Relaxed structures from a DFT study of the Σ11 (332)[1-10] symmetric tilt grain boundary in fcc Cu

They can include metastable forms and reference structures, such as a clean host or a free molecule. Learned potentials proposed many of the starting structures, and made any amorphous part.

One form of the boundary (Cu62), relaxed in r2SCAN:
62
Lattice="2.5284 0 0 0 11.8591 0 0 0 24.1077" pbc="T T T"
Cu 0 8.894 0.004
Cu 1.264 11.005 0.511
Cu 0 1.338 0.819
Cu 1.264 3.521 1.111
Cu 0 5.701 1.417
Cu 1.264 7.853 1.844
Cu 0 9.905 2.453
Cu 1.264 0.278 2.733
Cu 0 2.478 3.045
Cu 1.264 4.622 3.334
Cu 0 6.842 3.666
Cu 1.264 8.829 4.533
Cu 0 11.074 4.617
Cu 1.264 1.515 4.961
Cu 0 3.615 5.385
Cu 1.264 5.785 5.438
Cu 1.264 11.715 6.624
Cu 0 9.545 6.677
Cu 1.264 7.444 7.101
Cu 0 5.144 7.445
Cu 1.264 2.9 7.529
Cu 0 0.912 8.396
Cu 1.264 10.551 8.728
Cu 0 8.408 9.017
Cu 1.264 6.207 9.329
Cu 0 3.976 9.609
Cu 1.264 1.924 10.218
Cu 0 11.631 10.645
Cu 1.264 9.45 10.951
Cu 0 7.268 11.243
Cu 1.264 5.075 11.551
Cu 0 2.965 12.058
Cu 1.264 0.854 12.564
Cu 0 10.521 12.873
Cu 1.264 8.339 13.165
Cu 0 6.158 13.471
Cu 1.264 4.006 13.898
Cu 0 1.954 14.507
Cu 1.264 11.581 14.787
Cu 0 9.381 15.099
Cu 1.264 7.237 15.387
Cu 0 5.017 15.72
Cu 1.264 3.03 16.587
Cu 0 0.786 16.671
Cu 1.264 10.344 17.014
Cu 0 8.244 17.439
Cu 1.264 6.074 17.492
Cu 1.264 0.145 18.677
Cu 0 2.314 18.731
Cu 1.264 4.415 19.155
Cu 0 6.715 19.498
Cu 1.264 8.959 19.583
Cu 0 10.947 20.45
Cu 1.264 1.308 20.782
Cu 0 3.451 21.071
Cu 1.264 5.652 21.383
Cu 0 7.883 21.663
Cu 1.264 9.935 22.272
Cu 0 0.229 22.699
Cu 1.264 2.409 23.005
Cu 0 4.591 23.297
Cu 1.264 6.784 23.605

One form of the boundary (Cu64), relaxed in r2SCAN:
64
Lattice="2.5284 0 0 0 11.8591 0 0 0 24.8467" pbc="T T T"
Cu 0.632 8.32 0.086
Cu 1.896 10.501 0.417
Cu 0.632 0.861 0.708
Cu 1.896 2.943 1.218
Cu 0.632 5.115 1.642
Cu 1.896 7.264 2.024
Cu 0.632 9.432 2.332
Cu 1.896 11.615 2.644
Cu 0.632 1.889 3.083
Cu 1.896 4.041 3.512
Cu 0.632 6.174 3.951
Cu 1.896 8.356 4.263
Cu 0.632 10.525 4.571
Cu 1.896 0.814 4.954
Cu 0.632 2.987 5.378
Cu 1.896 5.068 5.888
Cu 0.632 7.287 6.179
Cu 1.896 9.468 6.51
Cu 0.632 11.587 6.844
Cu 1.896 1.95 7.195
Cu 0.632 3.98 7.957
Cu 1.896 6.209 8.058
Cu 0.632 8.489 8.425
Cu 1.896 10.572 8.896
Cu 0.632 0.874 8.953
Cu 1.896 4.643 10.123
Cu 0.632 6.803 10.066
Cu 0.632 2.56 10.594
Cu 1.896 0.279 10.961
Cu 0.632 9.909 11.062
Cu 1.896 7.879 11.824
Cu 0.632 5.657 12.175
Cu 1.896 3.539 12.509
Cu 0.632 1.358 12.84
Cu 1.896 10.998 13.131
Cu 0.632 8.916 13.641
Cu 1.896 6.744 14.065
Cu 0.632 4.595 14.448
Cu 1.896 2.427 14.756
Cu 0.632 0.244 15.068
Cu 1.896 9.97 15.507
Cu 0.632 7.818 15.936
Cu 1.896 5.685 16.375
Cu 0.632 3.503 16.686
Cu 1.896 1.334 16.995
Cu 0.632 11.045 17.377
Cu 1.896 8.872 17.801
Cu 0.632 6.791 18.311
Cu 1.896 4.572 18.602
Cu 0.632 2.391 18.933
Cu 1.896 0.272 19.267
Cu 0.632 9.909 19.619
Cu 1.896 7.879 20.38
Cu 0.632 5.651 20.481
Cu 1.896 3.37 20.848
Cu 0.632 1.287 21.319
Cu 1.896 10.985 21.376
Cu 1.896 5.056 22.49
Cu 0.632 7.216 22.546
Cu 1.896 9.299 23.018
Cu 0.632 11.58 23.385
Cu 1.896 1.95 23.486
Cu 0.632 3.98 24.247
Cu 1.896 6.202 24.598

One form of the boundary (Cu62), relaxed in r2SCAN:
62
Lattice="2.5284 0 0 0 11.8591 0 0 0 24.2092" pbc="T T T"
Cu 1.896 0.807 0.284
Cu 0.632 2.801 1.078
Cu 1.896 5.05 1.207
Cu 0.632 7.375 1.414
Cu 1.896 9.607 1.695
Cu 0.632 11.774 2.148
Cu 0.632 4.043 3.23
Cu 1.896 1.786 3.27
Cu 1.896 6.317 3.268
Cu 0.632 8.631 3.611
Cu 1.896 10.749 3.967
Cu 0.632 6.949 5.244
Cu 1.896 4.782 5.296
Cu 0.632 2.591 5.379
Cu 1.896 0.441 5.758
Cu 0.632 9.988 6.016
Cu 1.896 8.03 6.98
Cu 0.632 5.778 7.318
Cu 1.896 3.572 7.44
Cu 0.632 1.403 7.698
Cu 1.896 11.051 7.985
Cu 0.632 9.039 8.774
Cu 1.896 6.872 9.222
Cu 0.632 4.628 9.445
Cu 1.896 2.428 9.654
Cu 0.632 0.239 9.936
Cu 1.896 10.039 10.588
Cu 0.632 7.961 11.152
Cu 1.896 5.713 11.388
Cu 0.632 3.467 11.605
Cu 1.896 1.28 11.872
Cu 0.632 11.052 12.389
Cu 1.896 9.058 13.183
Cu 0.632 6.809 13.312
Cu 1.896 4.484 13.519
Cu 0.632 2.253 13.799
Cu 1.896 0.085 14.252
Cu 1.896 7.817 15.334
Cu 0.632 5.542 15.373
Cu 0.632 10.073 15.375
Cu 1.896 3.228 15.715
Cu 0.632 1.111 16.072
Cu 1.896 4.91 17.348
Cu 0.632 7.077 17.401
Cu 1.896 9.268 17.484
Cu 0.632 11.418 17.863
Cu 1.896 1.871 18.121
Cu 0.632 3.829 19.084
Cu 1.896 6.081 19.423
Cu 0.632 8.287 19.545
Cu 1.896 10.456 19.802
Cu 0.632 0.808 20.089
Cu 1.896 2.82 20.878
Cu 0.632 4.987 21.327
Cu 1.896 7.231 21.549
Cu 0.632 9.431 21.758
Cu 1.896 11.62 22.041
Cu 0.632 1.82 22.693
Cu 1.896 3.899 23.256
Cu 0.632 6.146 23.492
Cu 1.896 8.392 23.71
Cu 0.632 10.579 23.976

One form of the boundary (Cu62), relaxed in r2SCAN:
62
Lattice="2.5284 0 0 0 11.8591 0 0 0 24.1075" pbc="T T T"
Cu 0 8.339 0.067
Cu 1.264 10.521 0.359
Cu 0 0.854 0.668
Cu 1.264 2.965 1.174
Cu 0 5.075 1.68
Cu 1.264 7.268 1.989
Cu 0 9.45 2.281
Cu 1.264 11.63 2.587
Cu 0 1.924 3.014
Cu 1.264 3.976 3.622
Cu 0 6.207 3.903
Cu 1.264 8.408 4.215
Cu 0 10.551 4.504
Cu 1.264 0.912 4.836
Cu 0 2.899 5.702
Cu 1.264 5.144 5.787
Cu 0 7.444 6.13
Cu 1.264 9.544 6.555
Cu 0 11.714 6.608
Cu 1.264 3.615 7.846
Cu 0 5.784 7.793
Cu 0 1.514 8.271
Cu 1.264 11.073 8.615
Cu 0 8.829 8.7
Cu 1.264 6.841 9.565
Cu 0 4.621 9.898
Cu 1.264 2.478 10.187
Cu 0 0.277 10.499
Cu 1.264 9.905 10.779
Cu 0 7.853 11.388
Cu 1.264 5.701 11.815
Cu 0 3.52 12.12
Cu 1.264 1.338 12.413
Cu 0 11.005 12.721
Cu 1.264 8.894 13.228
Cu 0 6.784 13.734
Cu 1.264 4.591 14.042
Cu 0 2.409 14.335
Cu 1.264 0.229 14.641
Cu 0 9.936 15.068
Cu 1.264 7.883 15.676
Cu 0 5.652 15.956
Cu 1.264 3.452 16.269
Cu 0 1.308 16.557
Cu 1.264 10.947 16.89
Cu 1.264 6.716 17.841
Cu 0 8.96 17.756
Cu 0 4.415 18.184
Cu 1.264 2.315 18.609
Cu 0 0.145 18.662
Cu 0 6.075 19.847
Cu 1.264 8.245 19.9
Cu 0 10.345 20.325
Cu 1.264 0.786 20.668
Cu 0 3.03 20.753
Cu 1.264 5.018 21.619
Cu 0 7.238 21.952
Cu 1.264 9.381 22.24
Cu 0 11.582 22.553
Cu 1.264 1.954 22.833
Cu 0 4.006 23.441
Cu 1.264 6.158 23.868

The boundary's supercell (Cu248), relaxed in r2SCAN:
248
Lattice="10.1135 0 0 5.0567 11.8591 0 0 0 24.1077" pbc="T T T"
Cu 5.057 8.894 0.002
Cu 7.585 8.893 0.002
Cu 10.114 8.894 0.002
Cu 12.642 8.893 0.002
Cu 6.321 11.004 0.507
Cu 8.849 11.004 0.506
Cu 11.377 11.004 0.506
Cu 13.906 11.004 0.507
Cu 2.528 1.335 0.816
Cu 5.057 1.335 0.817
Cu 7.585 1.335 0.816
Cu 10.114 1.336 0.817
Cu 3.792 3.518 1.11
Cu 6.322 3.518 1.11
Cu 8.85 3.519 1.11
Cu 11.378 3.518 1.11
Cu 2.529 5.696 1.418
Cu 5.057 5.696 1.419
Cu 7.585 5.696 1.418
Cu 10.114 5.697 1.418
Cu 3.792 7.847 1.844
Cu 6.321 7.848 1.844
Cu 8.85 7.848 1.844
Cu 11.378 7.848 1.844
Cu 5.057 9.9 2.446
Cu 7.585 9.901 2.445
Cu 10.113 9.901 2.445
Cu 12.642 9.9 2.445
Cu 1.263 0.269 2.731
Cu 3.792 0.27 2.73
Cu 6.321 0.27 2.73
Cu 8.85 0.27 2.731
Cu 2.529 2.469 3.044
Cu 5.057 2.469 3.043
Cu 7.585 2.469 3.043
Cu 10.114 2.469 3.044
Cu 3.793 4.61 3.335
Cu 6.321 4.609 3.335
Cu 8.85 4.61 3.335
Cu 11.378 4.61 3.334
Cu 5.057 6.831 3.667
Cu 7.585 6.83 3.666
Cu 10.113 6.83 3.666
Cu 12.642 6.831 3.666
Cu 3.792 8.82 4.528
Cu 6.321 8.818 4.53
Cu 8.849 8.819 4.527
Cu 11.377 8.82 4.526
Cu 5.056 11.06 4.615
Cu 7.585 11.06 4.615
Cu 10.113 11.06 4.613
Cu 12.641 11.06 4.614
Cu 1.264 1.499 4.958
Cu 3.792 1.499 4.958
Cu 6.321 1.499 4.957
Cu 8.849 1.5 4.959
Cu 2.528 3.6 5.384
Cu 5.057 3.6 5.385
Cu 7.586 3.6 5.384
Cu 10.113 3.6 5.384
Cu 3.792 5.771 5.438
Cu 6.322 5.77 5.437
Cu 8.85 5.771 5.438
Cu 11.378 5.77 5.437
Cu 6.32 11.701 6.622
Cu 8.849 11.701 6.621
Cu 11.377 11.7 6.62
Cu 13.905 11.701 6.621
Cu 5.056 9.531 6.675
Cu 7.585 9.531 6.675
Cu 10.113 9.53 6.673
Cu 12.641 9.53 6.674
Cu 3.792 7.43 7.099
Cu 6.321 7.431 7.098
Cu 8.849 7.43 7.099
Cu 11.378 7.429 7.099
Cu 2.528 5.131 7.445
Cu 5.057 5.132 7.444
Cu 7.585 5.132 7.444
Cu 10.114 5.132 7.445
Cu 1.264 2.891 7.533
Cu 3.792 2.89 7.532
Cu 6.321 2.892 7.532
Cu 8.849 2.891 7.533
Cu 2.528 0.901 8.392
Cu 5.057 0.902 8.392
Cu 7.584 0.902 8.392
Cu 10.113 0.902 8.392
Cu 6.32 10.541 8.725
Cu 8.849 10.54 8.725
Cu 11.377 10.541 8.725
Cu 13.906 10.541 8.725
Cu 5.057 8.399 9.015
Cu 7.585 8.399 9.015
Cu 10.113 8.399 9.015
Cu 12.641 8.399 9.015
Cu 3.793 6.201 9.327
Cu 6.321 6.201 9.327
Cu 8.849 6.201 9.327
Cu 11.377 6.201 9.328
Cu 2.528 3.973 9.614
Cu 5.056 3.972 9.612
Cu 7.585 3.973 9.614
Cu 10.113 3.973 9.614
Cu 1.264 1.92 10.214
Cu 3.792 1.92 10.213
Cu 6.321 1.92 10.214
Cu 8.849 1.92 10.214
Cu 5.057 11.628 10.641
Cu 7.584 11.627 10.641
Cu 10.113 11.628 10.64
Cu 12.642 11.628 10.641
Cu 6.321 9.449 10.949
Cu 8.849 9.449 10.948
Cu 11.378 9.449 10.948
Cu 13.906 9.449 10.948
Cu 5.056 7.267 11.241
Cu 7.585 7.266 11.242
Cu 10.114 7.267 11.242
Cu 12.642 7.267 11.242
Cu 3.792 5.077 11.551
Cu 6.321 5.076 11.551
Cu 8.849 5.077 11.551
Cu 11.377 5.076 11.552
Cu 2.528 2.966 12.056
Cu 5.056 2.965 12.056
Cu 7.585 2.966 12.056
Cu 10.114 2.965 12.056
Cu 1.264 0.855 12.561
Cu 3.793 0.856 12.56
Cu 6.321 0.855 12.56
Cu 8.849 0.855 12.561
Cu 5.056 10.523 12.87
Cu 7.585 10.524 12.87
Cu 10.113 10.524 12.871
Cu 12.642 10.524 12.87
Cu 3.793 8.341 13.164
Cu 6.32 8.341 13.164
Cu 8.848 8.341 13.164
Cu 11.378 8.341 13.164
Cu 5.056 6.163 13.472
Cu 7.585 6.163 13.472
Cu 10.113 6.163 13.472
Cu 12.642 6.163 13.472
Cu 3.792 4.011 13.898
Cu 6.321 4.011 13.898
Cu 8.849 4.011 13.898
Cu 11.378 4.012 13.898
Cu 2.528 1.959 14.499
Cu 5.057 1.959 14.499
Cu 7.585 1.959 14.499
Cu 10.114 1.959 14.5
Cu 6.32 11.589 14.785
Cu 8.849 11.59 14.784
Cu 11.379 11.589 14.784
Cu 13.907 11.59 14.785
Cu 5.057 9.39 15.098
Cu 7.585 9.39 15.097
Cu 10.113 9.39 15.097
Cu 12.642 9.39 15.098
Cu 3.793 7.249 15.388
Cu 6.32 7.249 15.388
Cu 8.849 7.25 15.389
Cu 11.377 7.25 15.389
Cu 2.528 5.028 15.72
Cu 5.057 5.029 15.72
Cu 7.585 5.029 15.72
Cu 10.113 5.028 15.721
Cu 3.793 3.039 16.58
Cu 6.321 3.04 16.581
Cu 8.849 3.041 16.584
Cu 11.378 3.039 16.582
Cu 2.529 0.799 16.667
Cu 5.057 0.799 16.667
Cu 7.586 0.799 16.669
Cu 10.114 0.799 16.669
Cu 6.321 10.359 17.012
Cu 8.849 10.36 17.011
Cu 11.378 10.36 17.011
Cu 13.906 10.36 17.012
Cu 5.057 8.259 17.438
Cu 7.585 8.259 17.438
Cu 10.113 8.259 17.439
Cu 12.642 8.259 17.438
Cu 3.792 6.089 17.491
Cu 6.321 6.088 17.492
Cu 8.849 6.089 17.491
Cu 11.378 6.088 17.491
Cu 1.266 0.158 18.674
Cu 3.793 0.159 18.674
Cu 6.321 0.158 18.675
Cu 8.85 0.158 18.675
Cu 2.529 2.329 18.728
Cu 5.057 2.329 18.727
Cu 7.585 2.328 18.729
Cu 10.114 2.328 18.729
Cu 3.792 4.43 19.153
Cu 6.321 4.429 19.153
Cu 8.849 4.429 19.152
Cu 11.378 4.429 19.153
Cu 5.056 6.727 19.498
Cu 7.585 6.727 19.498
Cu 10.113 6.727 19.498
Cu 12.642 6.728 19.498
Cu 6.321 8.968 19.587
Cu 8.85 8.967 19.586
Cu 11.378 8.969 19.586
Cu 13.907 8.968 19.587
Cu 5.058 10.957 20.446
Cu 7.586 10.957 20.446
Cu 10.113 10.957 20.446
Cu 12.642 10.958 20.446
Cu 1.265 1.318 20.778
Cu 3.793 1.319 20.778
Cu 6.321 1.319 20.778
Cu 8.85 1.318 20.779
Cu 2.529 3.46 21.068
Cu 5.057 3.46 21.069
Cu 7.585 3.46 21.069
Cu 10.114 3.46 21.068
Cu 3.793 5.658 21.382
Cu 6.321 5.658 21.381
Cu 8.849 5.658 21.381
Cu 11.377 5.658 21.381
Cu 5.057 7.886 21.668
Cu 7.585 7.886 21.667
Cu 10.114 7.887 21.666
Cu 12.643 7.886 21.668
Cu 6.321 9.939 22.267
Cu 8.849 9.939 22.268
Cu 11.378 9.939 22.267
Cu 13.906 9.939 22.268
Cu 2.529 0.231 22.695
Cu 5.057 0.231 22.694
Cu 7.586 0.232 22.695
Cu 10.114 0.231 22.695
Cu 1.264 2.41 23.002
Cu 3.793 2.41 23.002
Cu 6.321 2.41 23.002
Cu 8.85 2.41 23.003
Cu 2.529 4.593 23.296
Cu 5.057 4.592 23.296
Cu 7.585 4.593 23.295
Cu 10.114 4.592 23.295
Cu 3.793 6.783 23.606
Cu 6.321 6.782 23.605
Cu 8.849 6.783 23.605
Cu 11.378 6.783 23.605

The cleaved cell (Cu62), relaxed in r2SCAN:
62
Lattice="2.5284 0 0 0 11.8591 0 0 0 37.1077" pbc="T T F"
Cu 1.266 11.537 6.952
Cu 0.002 9.422 7.252
Cu 1.266 7.285 7.609
Cu 0.002 5.138 7.963
Cu 1.266 2.993 8.314
Cu 0.002 0.878 8.697
Cu 1.266 10.546 9.158
Cu 0.002 8.364 9.498
Cu 1.266 6.193 9.853
Cu 0.002 4.026 10.216
Cu 1.266 1.885 10.628
Cu 0.002 11.625 11.046
Cu 1.266 9.453 11.393
Cu 0.002 7.279 11.745
Cu 1.266 5.108 12.114
Cu 0.002 2.961 12.521
Cu 1.266 0.848 12.975
Cu 0.002 10.537 13.304
Cu 1.266 8.369 13.641
Cu 0.002 6.202 13.999
Cu 1.266 4.028 14.397
Cu 0.002 1.954 14.919
Cu 1.266 11.604 15.217
Cu 0.002 9.427 15.558
Cu 1.266 7.299 15.891
Cu 0.002 5.07 16.226
Cu 1.266 3.041 16.991
Cu 0.002 0.816 17.102
Cu 1.266 10.397 17.472
Cu 0.002 8.313 17.948
Cu 1.266 6.149 17.992
Cu 1.266 0.22 19.116
Cu 0.002 2.384 19.16
Cu 1.266 4.467 19.635
Cu 0.002 6.745 20.005
Cu 1.266 8.971 20.117
Cu 0.002 11 20.881
Cu 1.266 1.37 21.217
Cu 0.002 3.497 21.549
Cu 1.266 5.675 21.89
Cu 0.002 7.884 22.189
Cu 1.266 9.958 22.711
Cu 0.002 0.272 23.109
Cu 1.266 2.44 23.467
Cu 0.002 4.607 23.804
Cu 1.266 6.778 24.133
Cu 0.002 8.89 24.587
Cu 1.266 11.037 24.994
Cu 0.002 1.349 25.363
Cu 1.266 3.523 25.715
Cu 0.002 5.695 26.062
Cu 1.266 7.815 26.479
Cu 0.002 9.956 26.892
Cu 1.266 0.263 27.254
Cu 0.002 2.435 27.61
Cu 1.266 4.617 27.95
Cu 0.002 6.808 28.41
Cu 1.266 8.922 28.794
Cu 0.002 11.067 29.145
Cu 1.266 1.355 29.499
Cu 0.002 3.492 29.855
Cu 1.266 5.608 30.155
